Relaxed structures: Fm-3m Au(111) on Cmcm Ta3N5(001)

8 cells of Au(111) on 3 of Ta3N5(001), with [12-3] along [310]; the film is strained by +1.7% and −0.1% in the plane and −1.2% along its normal. The learned potential PET-MAD placed the film on the substrate, for up to three pairs of terminations. DFT then relaxed up to 6 Å on each side of the interface, with the rest of the substrate held and the rest of the film rigid, and the same atoms of each slab alone.

The interface (Au40N75Ta45), relaxed in r2SCAN+rVV10:
160
Lattice="5.811 5.1202 0 -5.811 5.1202 0 0 0 50.4" pbc="T T F"
N -1.94 2.02 7.117
N 1.934 2.02 7.117
N -0.003 7.14 7.117
Ta -0.003 1.461 7.383
Ta -1.94 6.581 7.383
Ta 1.934 6.581 7.383
N -1.939 4.817 7.84
N 1.935 4.817 7.84
N -0.002 9.937 7.84
Ta -1.938 3.241 8.943
Ta 1.936 3.241 8.943
Ta -0.001 8.361 8.943
N -0.001 2.507 9.052
N -1.938 7.627 9.052
N 1.936 7.627 9.052
N -1.935 4.658 10.45
N 1.939 4.658 10.45
N 0.002 9.778 10.45
N -1.938 1.987 10.854
N 1.937 1.987 10.854
N -0.001 7.107 10.854
Ta 0.002 1.381 11.052
Ta -1.935 6.501 11.052
Ta 1.939 6.501 11.052
Ta -1.937 3.752 12.264
Ta 1.937 3.752 12.264
Ta 0 8.872 12.264
N 0 3.158 12.404
N -1.937 8.278 12.404
N 1.937 8.278 12.404
N 0 0.482 12.872
N -1.937 5.602 12.872
N 1.937 5.602 12.872
Ta 0 2.016 14.216
N -1.937 2.694 14.216
N 1.937 2.694 14.216
Ta -1.937 7.136 14.216
Ta 1.937 7.136 14.216
N 0 7.814 14.216
N 0 0.482 15.559
N -1.937 5.602 15.559
N 1.937 5.602 15.559
N 0 3.158 16.027
N -1.937 8.278 16.027
N 1.937 8.278 16.027
Ta -1.937 3.752 16.167
Ta 1.937 3.752 16.167
Ta 0 8.872 16.167
Ta 0 1.369 17.4
Ta -1.937 6.489 17.4
Ta 1.937 6.489 17.4
N -1.937 1.963 17.54
N 1.937 1.963 17.54
N 0 7.083 17.54
N -1.937 4.639 18.008
N 1.937 4.639 18.008
N 0 9.759 18.008
N 0 2.426 19.352
Ta -1.937 3.104 19.352
Ta 1.937 3.104 19.352
N -1.937 7.547 19.352
N 1.937 7.547 19.352
Ta 0 8.224 19.352
N -1.937 4.639 20.695
N 1.937 4.639 20.695
N 0 9.759 20.695
N -1.937 1.963 21.163
N 1.937 1.963 21.163
N 0 7.083 21.163
Ta 0 1.369 21.303
Ta -1.937 6.489 21.303
Ta 1.937 6.489 21.303
Ta -1.937 3.752 22.536
Ta 1.937 3.752 22.536
Ta 0 8.872 22.536
N 0 3.158 22.676
N -1.937 8.278 22.676
N 1.937 8.278 22.676
N 0 0.482 23.144
N -1.937 5.602 23.144
N 1.937 5.602 23.144
Ta 0 2.016 24.488
N -1.937 2.694 24.488
N 1.937 2.694 24.488
Ta -1.937 7.136 24.488
Ta 1.937 7.136 24.488
N 0 7.814 24.488
N 0 0.482 25.831
N -1.937 5.602 25.831
N 1.937 5.602 25.831
N 0 3.158 26.299
N -1.937 8.278 26.299
N 1.937 8.278 26.299
Ta -1.937 3.752 26.439
Ta 1.937 3.752 26.439
Ta 0 8.872 26.439
Ta -0.003 1.393 27.647
Ta -1.934 6.513 27.647
Ta 1.937 6.5 27.648
N -1.937 1.978 27.822
N 1.937 1.98 27.838
N 0 7.098 27.822
N -1.956 4.658 28.265
N 1.937 4.653 28.262
N 0.02 9.778 28.265
N -0.026 2.466 29.635
N -1.91 7.586 29.635
N 1.938 7.581 29.622
Ta -1.938 3.216 29.694
Ta 1.938 3.171 29.707
Ta 0.002 8.336 29.695
N -1.877 4.737 30.929
N 1.938 4.706 30.944
N -0.059 9.857 30.929
Ta 1.938 6.501 31.346
Ta 0 1.389 31.371
N 1.937 1.912 31.367
Ta -1.936 6.509 31.372
N -1.958 2.025 31.497
N 0.023 7.144 31.497
Au -2.399 2.248 33.706
Au 1.945 4.739 33.732
Au -1.005 4.782 33.75
Au 4.896 4.783 33.749
Au 0.477 7.37 33.707
Au -3.865 4.851 33.796
Au 0.484 2.27 33.953
Au -2.406 7.39 33.955
Au 0.489 5.634 36.103
Au 3.402 5.634 36.102
Au 1.946 8.134 36.059
Au 0.492 0.504 36.184
Au -1 3.093 36.177
Au 1.945 3.127 36.216
Au -2.411 5.624 36.184
Au -0.92 8.214 36.178
Au -0.959 1.386 38.468
Au -2.412 3.946 38.468
Au 0.493 3.946 38.468
Au 3.399 3.946 38.468
Au -3.865 6.507 38.468
Au -0.96 6.507 38.468
Au 1.946 6.507 38.468
Au 0.493 9.067 38.468
Au -2.411 2.244 40.809
Au 0.495 2.244 40.809
Au -3.864 4.803 40.809
Au -0.958 4.803 40.809
Au 1.947 4.803 40.809
Au 4.853 4.803 40.809
Au -2.411 7.364 40.809
Au 0.495 7.364 40.809
Au 0.497 0.545 43.204
Au -0.956 3.105 43.204
Au 1.95 3.105 43.204
Au -2.409 5.665 43.204
Au 0.497 5.665 43.204
Au 3.402 5.665 43.204
Au -0.956 8.225 43.204
Au 1.95 8.225 43.204

The strained slab of Fm-3m Au(111) alone (Au40), relaxed in r2SCAN+rVV10:
40
Lattice="5.811 5.1202 0 -5.811 5.1202 0 0 0 23.04" pbc="T T F"
Au -2.408 2.283 6.824
Au 0.497 2.283 6.825
Au -3.861 4.843 6.825
Au -0.955 4.843 6.825
Au 1.951 4.843 6.825
Au 4.856 4.843 6.825
Au -2.408 7.402 6.826
Au 0.497 7.403 6.825
Au 0.499 0.584 9.202
Au -0.955 3.144 9.202
Au 1.951 3.144 9.202
Au -2.407 5.704 9.202
Au 0.498 5.704 9.201
Au 3.404 5.704 9.202
Au -0.954 8.264 9.202
Au 1.951 8.264 9.202
Au -0.953 1.443 11.525
Au -2.406 4.004 11.525
Au 0.5 4.004 11.525
Au 3.405 4.004 11.525
Au -3.859 6.564 11.525
Au -0.953 6.564 11.525
Au 1.952 6.564 11.525
Au 0.5 9.124 11.525
Au -2.405 2.301 13.866
Au 0.501 2.301 13.866
Au -3.857 4.861 13.866
Au -0.952 4.861 13.866
Au 1.954 4.861 13.866
Au 4.859 4.861 13.866
Au -2.405 7.421 13.866
Au 0.501 7.421 13.866
Au 0.503 0.602 16.261
Au -0.95 3.162 16.261
Au 1.956 3.162 16.261
Au -2.402 5.722 16.261
Au 0.503 5.722 16.261
Au 3.409 5.722 16.261
Au -0.95 8.282 16.261
Au 1.956 8.282 16.261
